Relaxed structures from a DFT study of the etch step (*O)3Si(OH) + HF(g) → (*O)3SiF + H2O(g) (HF replacing OH) on amorphous SiO2 with 1.4 free OH per nm²

They can include metastable forms, forms that only their symmetry keeps from distorting, and reference structures, such as a clean host or a free molecule. Many lattices were held, and may come from another functional. Learned potentials proposed many of the starting structures, and made any amorphous part.

A slab (1 F, 9 H, 58 O and 29 Si atoms), relaxed in r2SCAN+rVV10 with the first 34 atoms held:
97
Lattice="12.0481 0 0 -0.1842 12.0409 0 0 0 25" pbc="T T F"
H 6.495 8.504 6
H 1.397 2.37 6.221
H 5.891 4.253 6.189
H 11.44 11.547 6.235
O 0.269 11.591 6.618
O 0.771 2.226 6.933
O 8.161 3.645 7.092
H 10.633 4.226 7.212
Si 6.606 3.958 7.436
Si 6.571 8.685 7.449
Si 0.771 0.764 7.654
O 7.192 10.182 7.744
H 2.94 4.14 7.884
Si 9.444 3.98 8.027
O 5.941 2.668 8.148
O 7.549 7.546 8.092
O 5.076 8.57 8.086
O 2.237 0.405 8.21
O 6.488 5.182 8.481
O 9.145 0.083 8.704
O 11.695 0.874 8.784
O 9.067 5.368 8.81
O 3.884 10.753 8.875
O 9.703 2.679 8.951
Si 7.654 6.183 8.968
Si 7.948 10.878 9.001
Si 3.326 0.06 9.347
Si 10.2 1.178 9.301
Si 4.285 9.267 9.312
O 8.806 9.659 9.647
O 2.968 8.441 9.835
O 6.863 11.426 10.101
O 5.329 9.28 10.562
O 2.308 11.819 10.685
Si 2.982 4.294 9.355
O 3.071 5.887 9.521
Si 5.342 2.505 9.635
O 4.485 1.141 9.652
O 4.338 3.699 10.007
O 1.747 3.641 10.204
O 6.598 2.636 10.645
O 7.392 6.406 10.553
Si 2.863 7.041 10.605
O 10.459 1.072 10.87
O 1.404 6.795 11.275
Si 9.112 9.528 11.276
O 9.171 3.244 11.544
O 4.096 7.121 11.668
O 10.529 10.169 11.718
Si 7.069 11.621 11.683
Si 7.735 2.516 11.761
Si 1.373 3.322 11.763
O 9.017 7.997 11.788
O 8.117 0.936 11.873
Si 10.459 2.295 11.921
O 11.812 3.156 11.875
Si 7.738 7.011 12.012
Si 5.047 8.421 11.956
O 7.955 10.337 12.087
Si 2.031 0.297 12.162
O 2.1 1.937 12.229
O 6.455 7.875 12.528
O 0.309 11.928 12.491
O 5.788 11.921 12.641
O 1.781 4.626 12.68
Si 1.205 6.165 12.762
O 4.31 9.39 13.009
Si 11.341 10.765 13.001
O 8.067 5.899 13.145
O 7.212 2.98 13.191
O 10.221 1.596 13.339
O 2.824 11.643 13.258
O 11.736 6.091 13.35
O 0.239 9.568 13.542
O 1.926 7.308 13.687
Si 3.605 10.436 14.026
O 10.253 11.325 14.133
Si 9.327 0.518 14.219
Si 6.256 0.076 14.278
O 7.691 11.705 14.318
Si 1.201 8.586 14.419
Si 7.527 2.644 14.752
Si 8.236 5.683 14.765
Si 11.38 6.38 14.929
O 2.467 9.565 14.869
O 4.854 11.167 14.865
O 6.249 1.573 14.982
O 9.79 6.117 15.113
O 8.815 1.741 15.24
O 7.841 4.163 15.283
O 0.041 7.814 15.336
H 7.193 7.559 15.427
O 7.22 6.615 15.601
O 0.128 5.33 15.908
H 11.787 4.469 16.087
H 1.623 5.984 16.516
F 2.393 6.495 16.682

A slab (1 F, 9 H, 58 O and 29 Si atoms), relaxed in r2SCAN+rVV10 with the first 34 atoms held:
97
Lattice="12.0481 0 0 -0.1842 12.0409 0 0 0 25" pbc="T T F"
H 6.495 8.504 6
H 1.397 2.37 6.221
H 5.891 4.253 6.189
H 11.44 11.547 6.235
O 0.269 11.591 6.618
O 0.771 2.226 6.933
O 8.161 3.645 7.092
H 10.633 4.226 7.212
Si 6.606 3.958 7.436
Si 6.571 8.685 7.449
Si 0.771 0.764 7.654
O 7.192 10.182 7.744
H 2.94 4.14 7.884
Si 9.444 3.98 8.027
O 5.941 2.668 8.148
O 7.549 7.546 8.092
O 5.076 8.57 8.086
O 2.237 0.405 8.21
O 6.488 5.182 8.481
O 9.145 0.083 8.704
O 11.695 0.874 8.784
O 9.067 5.368 8.81
O 3.884 10.753 8.875
O 9.703 2.679 8.951
Si 7.654 6.183 8.968
Si 7.948 10.878 9.001
Si 3.326 0.06 9.347
Si 10.2 1.178 9.301
Si 4.285 9.267 9.312
O 8.806 9.659 9.647
O 2.968 8.441 9.835
O 6.863 11.426 10.101
O 5.329 9.28 10.562
O 2.308 11.819 10.685
Si 2.975 4.297 9.357
O 3.043 5.89 9.539
Si 5.337 2.508 9.633
O 4.479 1.145 9.651
O 4.334 3.705 10.002
O 1.746 3.646 10.218
O 7.401 6.401 10.555
Si 2.865 7.049 10.62
O 6.579 2.636 10.653
O 10.454 1.054 10.862
O 1.418 6.821 11.327
Si 9.122 9.527 11.275
O 9.162 3.203 11.505
O 4.105 7.125 11.674
O 10.539 10.162 11.729
Si 7.069 11.614 11.684
Si 7.721 2.516 11.764
Si 1.358 3.31 11.767
O 9.033 7.994 11.778
O 8.091 0.936 11.891
Si 10.438 2.263 11.937
O 11.802 3.124 11.859
Si 7.759 7.003 12.018
Si 5.066 8.42 11.96
O 7.967 10.338 12.086
Si 2.039 0.289 12.168
O 2.096 1.932 12.239
O 6.472 7.869 12.521
O 0.33 11.897 12.521
O 1.726 4.622 12.707
O 5.799 11.89 12.662
Si 1.222 6.183 12.807
O 4.328 9.384 13.022
Si 11.351 10.738 13.02
O 8.12 5.898 13.144
O 7.221 3.013 13.19
O 10.261 1.423 13.285
O 2.853 11.646 13.254
H 10.774 4.578 13.444
O 11.746 6.172 13.416
O 0.264 9.525 13.524
O 1.965 7.292 13.757
O 10.138 4.013 13.911
Si 3.639 10.449 14.028
Si 9.347 0.449 14.231
O 10.274 11.238 14.193
Si 6.286 0.066 14.292
Si 1.24 8.606 14.438
O 7.708 11.66 14.352
H 10.627 3.579 14.621
Si 7.569 2.66 14.741
Si 8.286 5.678 14.771
O 2.497 9.584 14.885
O 4.873 11.171 14.886
O 6.299 1.569 14.976
Si 11.351 6.502 14.994
O 8.861 1.735 15.19
O 9.751 6.392 15.175
O 7.835 4.169 15.322
O 0.115 7.867 15.424
O 7.192 6.585 15.561
H 7.337 7.534 15.56
F -0.064 5.335 15.863

A slab (1 F, 9 H, 58 O and 29 Si atoms), relaxed in r2SCAN+rVV10 with the first 34 atoms held:
97
Lattice="12.0481 0 0 -0.1842 12.0409 0 0 0 25" pbc="T T F"
H 6.495 8.504 6
H 1.397 2.37 6.221
H 5.891 4.253 6.189
H 11.44 11.547 6.235
O 0.269 11.591 6.618
O 0.771 2.226 6.933
O 8.161 3.645 7.092
H 10.633 4.226 7.212
Si 6.606 3.958 7.436
Si 6.571 8.685 7.449
Si 0.771 0.764 7.654
O 7.192 10.182 7.744
H 2.94 4.14 7.884
Si 9.444 3.98 8.027
O 5.941 2.668 8.148
O 7.549 7.546 8.092
O 5.076 8.57 8.086
O 2.237 0.405 8.21
O 6.488 5.182 8.481
O 9.145 0.083 8.704
O 11.695 0.874 8.784
O 9.067 5.368 8.81
O 3.884 10.753 8.875
O 9.703 2.679 8.951
Si 7.654 6.183 8.968
Si 7.948 10.878 9.001
Si 3.326 0.06 9.347
Si 10.2 1.178 9.301
Si 4.285 9.267 9.312
O 8.806 9.659 9.647
O 2.968 8.441 9.835
O 6.863 11.426 10.101
O 5.329 9.28 10.562
O 2.308 11.819 10.685
Si 2.969 4.289 9.357
O 3.064 5.884 9.52
Si 5.338 2.509 9.635
O 4.488 1.14 9.651
O 4.329 3.698 10.005
O 1.738 3.645 10.214
O 7.392 6.406 10.553
Si 2.866 7.04 10.599
O 6.586 2.661 10.651
O 10.46 1.073 10.869
O 1.405 6.817 11.271
Si 9.11 9.533 11.278
O 9.168 3.25 11.536
O 4.098 7.119 11.666
O 10.524 10.17 11.733
Si 7.068 11.627 11.681
O 8.104 0.944 11.846
Si 7.732 2.524 11.757
Si 1.362 3.317 11.778
O 9.018 8 11.788
Si 10.453 2.297 11.921
O 11.802 3.162 11.865
Si 7.743 7.01 12.011
Si 5.052 8.418 11.954
O 7.951 10.34 12.087
Si 2.031 0.297 12.164
O 2.103 1.932 12.216
O 6.457 7.869 12.53
O 0.317 11.907 12.5
O 5.79 11.921 12.646
O 1.782 4.638 12.672
Si 1.206 6.17 12.745
O 4.317 9.381 13.017
Si 11.335 10.766 13.017
O 8.079 5.899 13.144
O 7.225 2.977 13.198
O 10.185 1.587 13.325
O 11.731 6.125 13.323
O 2.829 11.635 13.253
O 0.208 9.545 13.572
O 1.937 7.296 13.694
Si 3.615 10.439 14.022
Si 9.337 0.523 14.242
O 10.26 11.326 14.157
Si 6.263 0.082 14.28
O 7.697 11.713 14.319
Si 1.204 8.582 14.414
Si 7.544 2.644 14.758
F 0.581 2.772 14.796
Si 8.258 5.682 14.762
Si 11.398 6.359 14.911
O 2.474 9.554 14.868
O 4.86 11.166 14.868
O 6.257 1.577 14.99
O 9.808 6.138 15.106
H 0.367 3.61 15.178
O 8.821 1.739 15.264
O 7.853 4.168 15.286
H 7.211 7.563 15.372
O 0.102 7.767 15.383
O 7.246 6.63 15.596
O 0.074 5.161 15.783
H 0.766 5.436 16.392

A slab (1 F, 9 H, 58 O and 29 Si atoms), relaxed in r2SCAN+rVV10 with the first 34 atoms held:
97
Lattice="12.0481 0 0 -0.1842 12.0409 0 0 0 25" pbc="T T F"
H 6.495 8.504 6
H 1.397 2.37 6.221
H 5.891 4.253 6.189
H 11.44 11.547 6.235
O 0.269 11.591 6.618
O 0.771 2.226 6.933
O 8.161 3.645 7.092
H 10.633 4.226 7.212
Si 6.606 3.958 7.436
Si 6.571 8.685 7.449
Si 0.771 0.764 7.654
O 7.192 10.182 7.744
H 2.94 4.14 7.884
Si 9.444 3.98 8.027
O 5.941 2.668 8.148
O 7.549 7.546 8.092
O 5.076 8.57 8.086
O 2.237 0.405 8.21
O 6.488 5.182 8.481
O 9.145 0.083 8.704
O 11.695 0.874 8.784
O 9.067 5.368 8.81
O 3.884 10.753 8.875
O 9.703 2.679 8.951
Si 7.654 6.183 8.968
Si 7.948 10.878 9.001
Si 3.326 0.06 9.347
Si 10.2 1.178 9.301
Si 4.285 9.267 9.312
O 8.806 9.659 9.647
O 2.968 8.441 9.835
O 6.863 11.426 10.101
O 5.329 9.28 10.562
O 2.308 11.819 10.685
Si 2.983 4.294 9.353
O 3.077 5.887 9.515
Si 5.341 2.504 9.634
O 4.485 1.141 9.652
O 4.337 3.697 10.008
O 1.747 3.642 10.202
O 6.598 2.637 10.642
O 7.397 6.401 10.555
Si 2.864 7.038 10.599
O 10.464 1.076 10.871
O 1.404 6.788 11.263
Si 9.108 9.526 11.279
O 9.17 3.247 11.54
O 4.093 7.12 11.666
O 10.525 10.167 11.726
Si 7.069 11.622 11.683
Si 7.736 2.516 11.756
Si 1.373 3.323 11.761
O 9.016 7.994 11.789
O 8.12 0.937 11.866
Si 10.459 2.301 11.919
O 11.812 3.164 11.875
Si 7.737 7.009 12.018
Si 5.047 8.419 11.954
O 7.951 10.336 12.087
Si 2.028 0.294 12.162
O 2.094 1.934 12.228
O 6.448 7.864 12.522
O 0.311 11.915 12.495
O 5.788 11.926 12.639
O 1.785 4.627 12.677
Si 1.214 6.166 12.753
O 4.309 9.387 13.009
Si 11.331 10.764 13.01
O 8.065 5.89 13.149
O 7.211 2.979 13.185
O 10.22 1.607 13.34
O 11.746 6.102 13.346
O 2.822 11.64 13.256
O 0.212 9.56 13.572
O 1.937 7.32 13.666
Si 3.609 10.437 14.022
O 10.25 11.338 14.138
Si 9.324 0.53 14.221
Si 6.255 0.08 14.276
O 7.69 11.723 14.313
Si 1.204 8.584 14.413
Si 7.519 2.649 14.748
Si 8.257 5.696 14.768
Si 11.401 6.361 14.931
O 2.469 9.562 14.869
O 4.851 11.172 14.863
O 6.243 1.579 14.982
O 9.811 6.103 15.117
O 8.813 1.758 15.24
O 7.811 4.176 15.279
O 0.095 7.773 15.364
O 7.378 6.763 15.602
H 6.44 6.597 15.718
O 0.12 5.254 15.877
H 11.735 4.404 16.001
H 1.795 5.319 16.086
F 2.734 5.408 16.088

A slab (1 F, 9 H, 58 O and 29 Si atoms), relaxed in r2SCAN+rVV10 with the first 34 atoms held:
97
Lattice="12.0481 0 0 -0.1842 12.0409 0 0 0 25" pbc="T T F"
H 6.495 8.504 6
H 1.397 2.37 6.221
H 5.891 4.253 6.189
H 11.44 11.547 6.235
O 0.269 11.591 6.618
O 0.771 2.226 6.933
O 8.161 3.645 7.092
H 10.633 4.226 7.212
Si 6.606 3.958 7.436
Si 6.571 8.685 7.449
Si 0.771 0.764 7.654
O 7.192 10.182 7.744
H 2.94 4.14 7.884
Si 9.444 3.98 8.027
O 5.941 2.668 8.148
O 7.549 7.546 8.092
O 5.076 8.57 8.086
O 2.237 0.405 8.21
O 6.488 5.182 8.481
O 9.145 0.083 8.704
O 11.695 0.874 8.784
O 9.067 5.368 8.81
O 3.884 10.753 8.875
O 9.703 2.679 8.951
Si 7.654 6.183 8.968
Si 7.948 10.878 9.001
Si 3.326 0.06 9.347
Si 10.2 1.178 9.301
Si 4.285 9.267 9.312
O 8.806 9.659 9.647
O 2.968 8.441 9.835
O 6.863 11.426 10.101
O 5.329 9.28 10.562
O 2.308 11.819 10.685
Si 2.98 4.293 9.354
O 3.065 5.886 9.522
Si 5.341 2.506 9.635
O 4.485 1.142 9.652
O 4.338 3.701 10.006
O 1.747 3.634 10.201
O 7.385 6.41 10.55
O 6.597 2.64 10.645
Si 2.862 7.04 10.606
O 10.46 1.073 10.87
O 1.407 6.796 11.284
Si 9.111 9.53 11.277
O 9.171 3.246 11.54
O 4.1 7.121 11.665
O 10.528 10.167 11.726
Si 7.069 11.625 11.683
Si 7.735 2.52 11.761
Si 1.374 3.32 11.762
O 9.016 7.997 11.784
O 8.116 0.94 11.871
Si 10.459 2.298 11.92
O 11.813 3.159 11.874
Si 7.736 7.013 12.007
Si 5.047 8.422 11.956
O 7.954 10.339 12.087
Si 2.031 0.294 12.163
O 2.096 1.932 12.228
O 6.456 7.877 12.533
O 0.314 11.912 12.499
O 5.788 11.924 12.642
O 1.789 4.623 12.672
Si 1.222 6.161 12.773
O 4.313 9.387 13.015
Si 11.335 10.762 13.012
O 8.064 5.895 13.133
O 7.217 2.987 13.192
O 10.219 1.601 13.339
O 2.827 11.639 13.255
O 11.758 6.087 13.376
O 0.211 9.555 13.574
O 1.942 7.319 13.682
Si 3.609 10.438 14.027
O 10.25 11.332 14.14
Si 9.325 0.526 14.223
Si 6.256 0.084 14.278
O 7.69 11.714 14.318
Si 1.203 8.583 14.421
Si 7.529 2.654 14.754
Si 8.228 5.697 14.754
Si 11.377 6.37 14.949
O 2.467 9.566 14.872
O 4.856 11.171 14.865
O 6.252 1.581 14.983
O 9.776 6.152 15.103
O 8.816 1.749 15.244
H 7.011 7.516 15.238
O 7.855 4.173 15.283
O 0.091 7.776 15.373
O 7.203 6.637 15.571
F 2.62 5.025 15.821
O 0.025 5.254 15.936
H 1.69 5.078 15.961
H 11.572 4.449 16.101

A slab (1 F, 9 H, 58 O and 29 Si atoms), relaxed in r2SCAN+rVV10 with the first 34 atoms held:
97
Lattice="12.0481 0 0 -0.1842 12.0409 0 0 0 25" pbc="T T F"
H 6.495 8.504 6
H 1.397 2.37 6.221
H 5.891 4.253 6.189
H 11.44 11.547 6.235
O 0.269 11.591 6.618
O 0.771 2.226 6.933
O 8.161 3.645 7.092
H 10.633 4.226 7.212
Si 6.606 3.958 7.436
Si 6.571 8.685 7.449
Si 0.771 0.764 7.654
O 7.192 10.182 7.744
H 2.94 4.14 7.884
Si 9.444 3.98 8.027
O 5.941 2.668 8.148
O 7.549 7.546 8.092
O 5.076 8.57 8.086
O 2.237 0.405 8.21
O 6.488 5.182 8.481
O 9.145 0.083 8.704
O 11.695 0.874 8.784
O 9.067 5.368 8.81
O 3.884 10.753 8.875
O 9.703 2.679 8.951
Si 7.654 6.183 8.968
Si 7.948 10.878 9.001
Si 3.326 0.06 9.347
Si 10.2 1.178 9.301
Si 4.285 9.267 9.312
O 8.806 9.659 9.647
O 2.968 8.441 9.835
O 6.863 11.426 10.101
O 5.329 9.28 10.562
O 2.308 11.819 10.685
Si 2.984 4.294 9.354
O 3.077 5.887 9.519
Si 5.342 2.503 9.635
O 4.485 1.141 9.651
O 4.339 3.697 10.008
O 1.748 3.643 10.203
O 6.599 2.632 10.643
O 7.391 6.406 10.552
Si 2.865 7.04 10.603
O 10.458 1.072 10.87
O 1.405 6.791 11.269
Si 9.111 9.528 11.276
O 9.17 3.244 11.543
O 4.097 7.121 11.668
O 10.529 10.168 11.718
Si 7.068 11.621 11.684
Si 7.735 2.515 11.762
Si 1.373 3.323 11.761
O 9.017 7.996 11.788
O 8.118 0.935 11.877
Si 10.459 2.296 11.921
O 11.812 3.158 11.871
Si 7.736 7.011 12.012
Si 5.047 8.422 11.957
O 7.954 10.336 12.087
Si 2.03 0.296 12.162
O 2.099 1.937 12.228
O 6.455 7.876 12.528
O 0.309 11.925 12.491
O 5.787 11.921 12.64
O 1.781 4.627 12.679
Si 1.205 6.166 12.757
O 4.308 9.39 13.009
Si 11.339 10.765 13.002
O 8.066 5.898 13.144
O 7.21 2.983 13.189
O 10.223 1.6 13.34
O 11.734 6.095 13.342
O 2.823 11.643 13.258
O 0.232 9.568 13.55
O 1.926 7.311 13.679
Si 3.604 10.436 14.026
O 10.249 11.328 14.13
Si 9.323 0.521 14.216
Si 6.254 0.077 14.277
O 7.688 11.707 14.319
Si 1.2 8.585 14.418
Si 7.523 2.647 14.75
Si 8.237 5.684 14.764
Si 11.382 6.376 14.924
O 2.466 9.564 14.869
O 4.852 11.167 14.864
O 6.246 1.575 14.98
O 9.792 6.118 15.109
O 8.812 1.745 15.236
O 7.839 4.165 15.282
O 0.05 7.804 15.34
H 7.205 7.565 15.428
O 7.228 6.622 15.602
O 0.124 5.314 15.896
H 11.797 4.442 16.042
H 1.62 5.922 16.508
F 2.415 6.391 16.686

A slab (1 F, 7 H, 57 O and 29 Si atoms), relaxed in r2SCAN+rVV10 with the first 34 atoms held:
94
Lattice="12.0481 0 0 -0.1842 12.0409 0 0 0 25" pbc="T T F"
H 6.495 8.504 6
H 1.397 2.37 6.221
H 5.891 4.253 6.189
H 11.44 11.547 6.236
O 0.269 11.59 6.618
O 0.771 2.226 6.933
O 8.161 3.645 7.092
H 10.634 4.226 7.212
Si 6.606 3.958 7.436
Si 6.571 8.685 7.449
Si 0.771 0.764 7.654
O 7.192 10.182 7.744
H 2.94 4.14 7.884
Si 9.444 3.98 8.027
O 5.941 2.668 8.148
O 7.549 7.546 8.092
O 5.076 8.57 8.086
O 2.237 0.405 8.21
O 6.488 5.182 8.481
O 9.145 0.083 8.704
O 11.695 0.874 8.784
O 9.067 5.368 8.81
O 3.884 10.753 8.875
O 9.703 2.679 8.951
Si 7.654 6.183 8.968
Si 7.948 10.878 9
Si 3.326 0.06 9.346
Si 10.2 1.178 9.301
Si 4.285 9.267 9.312
O 8.806 9.659 9.647
O 2.968 8.441 9.835
O 6.863 11.426 10.101
O 5.329 9.28 10.562
O 2.308 11.819 10.685
Si 2.979 4.292 9.355
O 3.067 5.886 9.521
Si 5.342 2.506 9.635
O 4.486 1.141 9.652
O 4.335 3.698 10.008
O 1.744 3.639 10.203
O 6.595 2.644 10.646
O 7.395 6.404 10.554
Si 2.866 7.04 10.604
O 10.461 1.074 10.87
O 1.408 6.802 11.278
Si 9.109 9.529 11.277
O 9.171 3.245 11.544
O 4.099 7.119 11.667
O 10.526 10.169 11.723
Si 7.068 11.624 11.683
Si 7.734 2.519 11.761
Si 1.371 3.319 11.763
O 9.018 7.997 11.789
O 8.114 0.939 11.865
Si 10.458 2.295 11.924
O 11.811 3.157 11.877
Si 7.74 7.009 12.014
Si 5.051 8.42 11.956
O 7.952 10.338 12.087
Si 2.03 0.294 12.163
O 2.099 1.933 12.229
O 6.457 7.873 12.526
O 0.312 11.915 12.497
O 5.788 11.923 12.642
O 1.788 4.626 12.675
Si 1.212 6.162 12.759
O 4.311 9.385 13.012
Si 11.334 10.763 13.008
O 8.072 5.899 13.149
O 7.213 2.98 13.191
O 10.216 1.588 13.336
O 11.742 6.099 13.341
O 2.823 11.636 13.256
O 0.22 9.553 13.554
O 1.937 7.3 13.695
Si 3.608 10.435 14.024
O 10.252 11.322 14.144
Si 9.328 0.52 14.228
Si 6.258 0.08 14.278
O 7.691 11.707 14.319
Si 1.197 8.581 14.415
Si 7.532 2.648 14.753
Si 8.247 5.689 14.771
Si 11.382 6.37 14.917
O 2.467 9.556 14.869
O 4.854 11.168 14.865
O 6.25 1.577 14.984
O 9.79 6.166 15.112
O 8.813 1.742 15.243
O 7.84 4.17 15.281
O 0.072 7.785 15.36
H 7.29 7.575 15.502
O 7.225 6.623 15.605
F 0.027 5.247 15.788

A slab (1 F, 7 H, 57 O and 29 Si atoms), relaxed in r2SCAN+rVV10 with the first 34 atoms held:
94
Lattice="12.0481 0 0 -0.1842 12.0409 0 0 0 25" pbc="T T F"
H 6.495 8.504 6
H 1.397 2.37 6.221
H 5.891 4.253 6.189
H 11.44 11.547 6.235
O 0.269 11.591 6.618
O 0.771 2.226 6.933
O 8.161 3.645 7.092
H 10.633 4.226 7.212
Si 6.606 3.958 7.436
Si 6.571 8.685 7.449
Si 0.771 0.764 7.654
O 7.192 10.182 7.744
H 2.94 4.14 7.884
Si 9.444 3.98 8.027
O 5.941 2.668 8.148
O 7.549 7.546 8.092
O 5.076 8.57 8.086
O 2.237 0.405 8.21
O 6.488 5.182 8.481
O 9.145 0.083 8.704
O 11.695 0.874 8.784
O 9.067 5.368 8.81
O 3.884 10.753 8.875
O 9.703 2.679 8.951
Si 7.654 6.183 8.968
Si 7.948 10.878 9.001
Si 3.326 0.06 9.347
Si 10.2 1.178 9.301
Si 4.285 9.267 9.312
O 8.806 9.659 9.647
O 2.968 8.441 9.835
O 6.863 11.426 10.101
O 5.329 9.28 10.562
O 2.308 11.819 10.685
Si 2.981 4.292 9.355
O 3.067 5.886 9.522
Si 5.342 2.505 9.634
O 4.485 1.141 9.652
O 4.338 3.699 10.008
O 1.748 3.637 10.204
O 6.598 2.637 10.642
O 7.393 6.404 10.553
Si 2.865 7.041 10.604
O 10.458 1.072 10.87
O 1.408 6.803 11.278
Si 9.11 9.527 11.276
O 9.17 3.243 11.545
O 4.099 7.12 11.667
O 10.528 10.165 11.719
Si 7.068 11.621 11.684
Si 7.733 2.519 11.762
Si 1.37 3.318 11.763
O 9.018 7.996 11.788
O 8.112 0.938 11.876
Si 10.457 2.293 11.924
O 11.811 3.156 11.871
Si 7.739 7.009 12.014
Si 5.05 8.42 11.956
O 7.955 10.337 12.087
Si 2.029 0.293 12.163
O 2.097 1.932 12.229
O 6.457 7.875 12.525
O 0.311 11.914 12.495
O 5.786 11.916 12.642
O 1.784 4.626 12.675
Si 1.21 6.163 12.759
O 4.308 9.384 13.012
Si 11.333 10.761 13.005
O 8.068 5.898 13.147
O 7.205 2.988 13.187
O 10.222 1.586 13.335
O 11.738 6.102 13.34
O 2.821 11.636 13.257
O 0.221 9.553 13.552
O 1.935 7.298 13.696
Si 3.606 10.434 14.025
O 10.247 11.32 14.137
Si 9.324 0.519 14.222
Si 6.256 0.077 14.277
O 7.688 11.703 14.322
Si 1.196 8.581 14.415
Si 7.525 2.651 14.747
Si 8.242 5.692 14.769
Si 11.377 6.375 14.915
O 2.466 9.555 14.869
O 4.851 11.167 14.866
O 6.246 1.577 14.976
O 9.783 6.175 15.109
O 8.808 1.746 15.232
O 7.834 4.173 15.278
O 0.069 7.788 15.36
H 7.323 7.58 15.538
O 7.219 6.628 15.599
F 0.016 5.251 15.788
